Relaxed structures from a DFT study of these cases:
- interstitial B in W (Im-3m)
- off-center B on W's site in W (Im-3m)

They can include metastable forms and reference structures, such as a clean host or a free molecule. Learned potentials proposed many of the starting structures, and made any amorphous part.

A periodic cell (1 B and 216 W atoms), relaxed in r2SCAN:
217
Lattice="-9.507 9.507 9.507 9.507 -9.507 9.507 9.507 9.507 -9.507" pbc="T T T"
W 7.924 7.924 -7.917
W 6.341 6.341 -6.341
W 9.507 6.333 -6.332
W 12.676 6.333 -6.332
W 6.333 9.507 -6.332
W 9.472 9.472 -6.276
W 6.333 12.676 -6.332
W 11.091 4.751 -4.75
W 4.751 11.091 -4.75
W 7.91 7.91 -4.737
W 11.091 7.91 -4.725
W 7.91 11.091 -4.725
W 6.335 6.335 -3.166
W 9.503 6.329 -3.16
W 12.679 6.329 -3.16
W 6.329 9.503 -3.16
W 6.329 12.679 -3.16
W 9.5 9.5 -3.146
W 7.916 1.584 -1.585
W 11.091 1.584 -1.584
W 14.267 1.584 -1.585
W 7.919 4.748 -1.583
W 11.091 4.748 -1.582
W 14.264 4.748 -1.583
W 4.752 4.752 -1.59
W 1.584 7.916 -1.585
W 4.748 7.919 -1.583
W 7.916 7.916 -1.578
W 11.091 7.916 -1.576
W 1.584 11.091 -1.584
W 4.748 11.091 -1.582
W 7.916 11.091 -1.576
W 1.584 14.267 -1.585
W 4.748 14.264 -1.583
W 0.022 0.022 0
W 3.147 0.022 0
W 6.323 0.006 0
W 9.502 0.004 0
W 12.68 0.004 0
W 15.86 0.006 0
B 1.584 1.584 0
W 0.022 3.147 0
W 3.147 3.147 0
W 6.323 3.163 0
W 9.502 3.165 0
W 12.68 3.165 0
W 0.006 6.323 0
W 3.163 6.323 0
W 6.331 6.331 0
W 9.503 6.33 0
W 12.68 6.33 0
W 0.004 9.502 0
W 3.165 9.502 0
W 6.33 9.503 0
W 9.503 9.503 0
W 0.004 12.68 0
W 3.165 12.68 0
W 6.33 12.68 0
W 0.006 15.86 0
W 1.584 -1.581 1.61
W 4.752 -1.583 1.59
W 7.919 -1.579 1.583
W 11.091 -1.579 1.582
W 14.264 -1.579 1.583
W -1.581 1.584 1.61
W 4.75 1.584 1.61
W 7.916 1.584 1.585
W 11.091 1.584 1.584
W 14.267 1.584 1.585
W 1.584 4.75 1.61
W 7.919 4.748 1.583
W 11.091 4.748 1.582
W 14.264 4.748 1.583
W -1.583 4.752 1.59
W 4.752 4.752 1.59
W -1.579 7.919 1.583
W 1.584 7.916 1.585
W 4.748 7.919 1.583
W 7.916 7.916 1.578
W 11.091 7.916 1.576
W -1.579 11.091 1.582
W 1.584 11.091 1.584
W 4.748 11.091 1.582
W 7.916 11.091 1.576
W -1.579 14.264 1.583
W 1.584 14.267 1.585
W 4.748 14.264 1.583
W 1.584 1.584 1.973
W 9.5 9.5 3.146
W 6.335 -3.166 3.166
W 9.503 -3.16 3.16
W 12.679 -3.16 3.16
W 3.204 -0.035 3.231
W 6.343 0 3.175
W 9.507 0.003 3.168
W 12.676 0.003 3.168
W -0.035 3.204 3.231
W 3.204 3.204 3.231
W 6.343 3.169 3.175
W 9.507 3.166 3.168
W 12.676 3.166 3.168
W -3.166 6.335 3.166
W 0 6.343 3.175
W 3.169 6.343 3.175
W 6.335 6.335 3.166
W 9.503 6.329 3.16
W 12.679 6.329 3.16
W -3.16 9.503 3.16
W 0.003 9.507 3.168
W 3.166 9.507 3.168
W 6.329 9.503 3.16
W -3.16 12.679 3.16
W 0.003 12.676 3.168
W 3.166 12.676 3.168
W 6.329 12.679 3.16
W 7.91 7.91 4.737
W 11.091 7.91 4.725
W 7.91 11.091 4.725
W 4.765 -1.596 4.77
W 7.925 -1.582 4.753
W 11.091 -1.582 4.75
W 14.258 -1.582 4.753
W 1.584 1.584 4.841
W 4.766 1.584 4.782
W 7.925 1.584 4.757
W 11.091 1.584 4.753
W -1.596 4.765 4.77
W 1.584 4.766 4.782
W 4.765 4.765 4.77
W 7.925 4.751 4.753
W 11.091 4.751 4.75
W 14.258 4.751 4.753
W -1.582 7.925 4.753
W 1.584 7.925 4.757
W 4.751 7.925 4.753
W -1.582 11.091 4.75
W 1.584 11.091 4.753
W 4.751 11.091 4.75
W -1.582 14.258 4.753
W 4.751 14.258 4.753
W 6.341 -3.172 6.341
W 9.507 -3.164 6.332
W 12.676 -3.164 6.332
W 6.347 -0.004 6.347
W 9.51 0 6.339
W 12.673 0 6.339
W 6.347 3.173 6.347
W 9.51 3.169 6.339
W 12.673 3.169 6.339
W -3.172 6.341 6.341
W -0.004 6.347 6.347
W 3.173 6.347 6.347
W 6.341 6.341 6.341
W 9.507 6.333 6.332
W 12.676 6.333 6.332
W -3.164 9.507 6.332
W 0 9.51 6.339
W 3.169 9.51 6.339
W 6.333 9.507 6.332
W 9.472 9.472 6.276
W -3.164 12.676 6.332
W 0 12.673 6.339
W 3.169 12.673 6.339
W 6.333 12.676 6.332
W 3.176 -0.007 6.361
W -0.007 3.176 6.361
W 3.176 3.176 6.361
W 7.924 -4.755 7.917
W 11.091 -4.757 7.897
W 4.76 -1.591 7.929
W 7.928 -1.588 7.924
W 1.584 1.584 7.941
W 4.76 1.584 7.931
W 7.928 1.584 7.925
W -1.591 4.76 7.929
W 1.584 4.76 7.931
W 4.76 4.76 7.929
W 7.928 4.757 7.924
W -4.755 7.924 7.917
W -1.588 7.928 7.924
W 1.584 7.928 7.925
W 4.757 7.928 7.924
W 7.924 7.924 7.917
W -4.757 11.091 7.897
W 6.353 -6.344 9.507
W 6.345 -3.176 9.507
W 3.173 -0.004 9.507
W 6.346 -0.004 9.507
W -0.004 3.173 9.507
W 3.173 3.173 9.507
W 6.346 3.173 9.507
W -3.176 6.345 9.507
W -0.004 6.346 9.507
W 3.173 6.346 9.507
W 6.345 6.345 9.507
W -6.344 6.353 9.507
W 4.76 -1.591 11.085
W 1.584 1.584 11.073
W 4.76 1.584 11.083
W -1.591 4.76 11.085
W 1.584 4.76 11.083
W 4.76 4.76 11.085
W 3.176 -0.007 12.653
W -0.007 3.176 12.653
W 3.176 3.176 12.653
W 4.765 -1.596 14.244
W 1.584 1.584 14.173
W 4.766 1.584 14.232
W -1.596 4.765 14.244
W 1.584 4.766 14.232
W 4.765 4.765 14.244
W 3.204 -0.035 15.783
W -0.035 3.204 15.783
W 3.204 3.204 15.783
W 1.584 1.584 17.041
W 1.584 -1.581 17.404
W -1.581 1.584 17.404

A periodic cell (1 B and 215 W atoms), relaxed in r2SCAN:
216
Lattice="-9.507 9.507 9.507 9.507 -9.507 9.507 9.507 9.507 -9.507" pbc="T T T"
W 9.507 9.493 -6.368
W 6.348 9.505 -6.348
W 4.754 4.753 -4.754
W 7.924 4.757 -4.758
W 11.09 4.757 -4.758
W 4.76 7.923 -4.76
W 7.926 7.925 -4.754
W 4.758 11.089 -4.758
W 3.166 3.167 -3.166
W 6.334 3.167 -3.167
W 9.507 3.169 -3.169
W 12.68 3.167 -3.167
W 3.17 6.337 -3.17
W 6.338 6.337 -3.174
W 9.507 6.337 -3.17
W 3.171 9.508 -3.171
W 6.34 9.506 -3.172
W 3.17 12.679 -3.17
W 3.158 15.853 -3.158
W 1.56 1.58 -1.56
W 4.747 1.586 -1.583
W 7.919 1.584 -1.583
W 11.095 1.584 -1.583
W 14.267 1.586 -1.583
W 1.589 4.76 -1.589
W 4.753 4.752 -1.585
W 7.922 4.753 -1.586
W 11.092 4.753 -1.586
W 1.585 7.923 -1.585
W 4.755 7.924 -1.587
W 7.924 7.923 -1.586
W 1.585 11.09 -1.585
W 4.755 11.093 -1.586
W 1.583 14.254 -1.583
W 1.576 17.428 -1.576
W 6.326 0 0
W 9.507 0 0
W 12.688 0 0
B 0 0.779 0
W 0 3.211 0
W 3.163 3.167 0
W 6.334 3.169 0
W 9.507 3.169 0
W 12.68 3.169 0
W 0 6.341 0
W 3.171 6.338 0
W 6.339 6.339 0
W 9.507 6.338 0
W 0 9.509 0
W 3.17 9.506 0
W 6.34 9.507 0
W 0 12.68 0
W 3.169 12.674 0
W 3.163 15.844 0
W 0 15.865 0
W 4.753 -1.582 1.581
W 7.921 -1.584 1.583
W 11.093 -1.584 1.583
W 14.261 -1.582 1.581
W -1.56 1.58 1.56
W 1.56 1.58 1.56
W 4.747 1.586 1.583
W 7.919 1.584 1.583
W 11.095 1.584 1.583
W 14.267 1.586 1.583
W -1.589 4.76 1.589
W 1.589 4.76 1.589
W 4.753 4.752 1.585
W 7.922 4.753 1.586
W 11.092 4.753 1.586
W -1.585 7.923 1.585
W 1.585 7.923 1.585
W 4.755 7.924 1.587
W 7.924 7.923 1.586
W -1.585 11.09 1.585
W 1.585 11.09 1.585
W 4.755 11.093 1.586
W -1.583 14.254 1.583
W 1.583 14.254 1.583
W -1.576 17.428 1.576
W 1.576 17.428 1.576
W 6.333 -3.17 3.169
W 9.507 -3.168 3.168
W 12.681 -3.17 3.169
W 3.159 -0.002 3.159
W 6.335 -0.001 3.167
W 9.507 0.001 3.167
W 12.679 -0.001 3.167
W -3.166 3.167 3.166
W 0 3.167 3.163
W 3.166 3.167 3.166
W 6.334 3.167 3.167
W 9.507 3.169 3.169
W 12.68 3.167 3.167
W -3.17 6.337 3.17
W 0 6.338 3.171
W 3.17 6.337 3.17
W 6.338 6.337 3.174
W 9.507 6.337 3.17
W -3.171 9.508 3.171
W 0 9.506 3.17
W 3.171 9.508 3.171
W 6.34 9.506 3.172
W -3.17 12.679 3.17
W 0 12.674 3.169
W 3.17 12.679 3.17
W 0 15.844 3.163
W -3.158 15.853 3.158
W 3.158 15.853 3.158
W 4.747 -1.584 4.747
W -1.583 1.586 4.747
W 1.583 1.586 4.747
W 4.749 1.582 4.749
W 4.753 -4.754 4.753
W 7.922 -4.755 4.754
W 11.092 -4.755 4.754
W 1.581 -1.582 4.753
W 7.92 -1.583 4.752
W 11.094 -1.583 4.752
W 7.921 1.586 4.752
W 11.093 1.586 4.752
W -4.754 4.753 4.754
W -1.585 4.752 4.753
W 1.585 4.752 4.753
W 4.754 4.753 4.754
W 7.924 4.757 4.758
W 11.09 4.757 4.758
W -4.76 7.923 4.76
W -1.587 7.924 4.755
W 1.587 7.924 4.755
W 4.76 7.923 4.76
W 7.926 7.925 4.754
W -4.758 11.089 4.758
W -1.586 11.093 4.755
W 1.586 11.093 4.755
W 4.758 11.089 4.758
W 6.341 -6.34 6.341
W 9.507 -6.34 6.344
W 3.169 -3.17 6.333
W 6.337 -3.17 6.337
W 9.507 -3.169 6.336
W 0 0 6.326
W 3.167 -0.001 6.335
W 6.336 0.001 6.336
W 9.507 -0.001 6.337
W -3.167 3.167 6.334
W 0 3.169 6.334
W 3.167 3.167 6.334
W 6.337 3.172 6.337
W 9.507 3.167 6.338
W -3.174 6.337 6.338
W 0 6.339 6.339
W 3.174 6.337 6.338
W 6.349 6.346 6.349
W 9.507 6.337 6.344
W -6.348 9.505 6.348
W -3.172 9.506 6.34
W 0 9.507 6.34
W 3.172 9.506 6.34
W 6.348 9.505 6.348
W 9.507 9.493 6.368
W 7.947 -7.927 7.947
W 4.754 -4.755 7.922
W 7.918 -4.747 7.918
W 1.583 -1.584 7.921
W 4.752 -1.583 7.92
W 7.921 -1.584 7.921
W -1.583 1.584 7.919
W 1.583 1.584 7.919
W 4.752 1.586 7.921
W 7.922 1.583 7.922
W 7.924 4.747 7.924
W -4.758 4.757 7.924
W -1.586 4.753 7.922
W 1.586 4.753 7.922
W 4.758 4.757 7.924
W -4.754 7.925 7.926
W -1.586 7.923 7.924
W 1.586 7.923 7.924
W 4.754 7.925 7.926
W 7.931 7.921 7.931
W 6.344 -6.34 9.507
W 3.168 -3.168 9.507
W 6.336 -3.169 9.507
W 0 0 9.507
W 3.167 0.001 9.507
W 6.337 -0.001 9.507
W -3.169 3.169 9.507
W 0 3.169 9.507
W 3.169 3.169 9.507
W 6.338 3.167 9.507
W -3.17 6.337 9.507
W 0 6.338 9.507
W 3.17 6.337 9.507
W 6.344 6.337 9.507
W -6.368 9.493 9.507
W 6.368 9.493 9.507
W 4.754 -4.755 11.092
W 1.583 -1.584 11.093
W 4.752 -1.583 11.094
W -1.583 1.584 11.095
W 1.583 1.584 11.095
W 4.752 1.586 11.093
W -4.758 4.757 11.09
W -1.586 4.753 11.092
W 1.586 4.753 11.092
W 4.758 4.757 11.09
W 3.169 -3.17 12.681
W 0 0 12.688
W 3.167 -0.001 12.679
W -3.167 3.167 12.68
W 0 3.169 12.68
W 3.167 3.167 12.68
W 1.581 -1.582 14.261
W -1.583 1.586 14.267
W 1.583 1.586 14.267
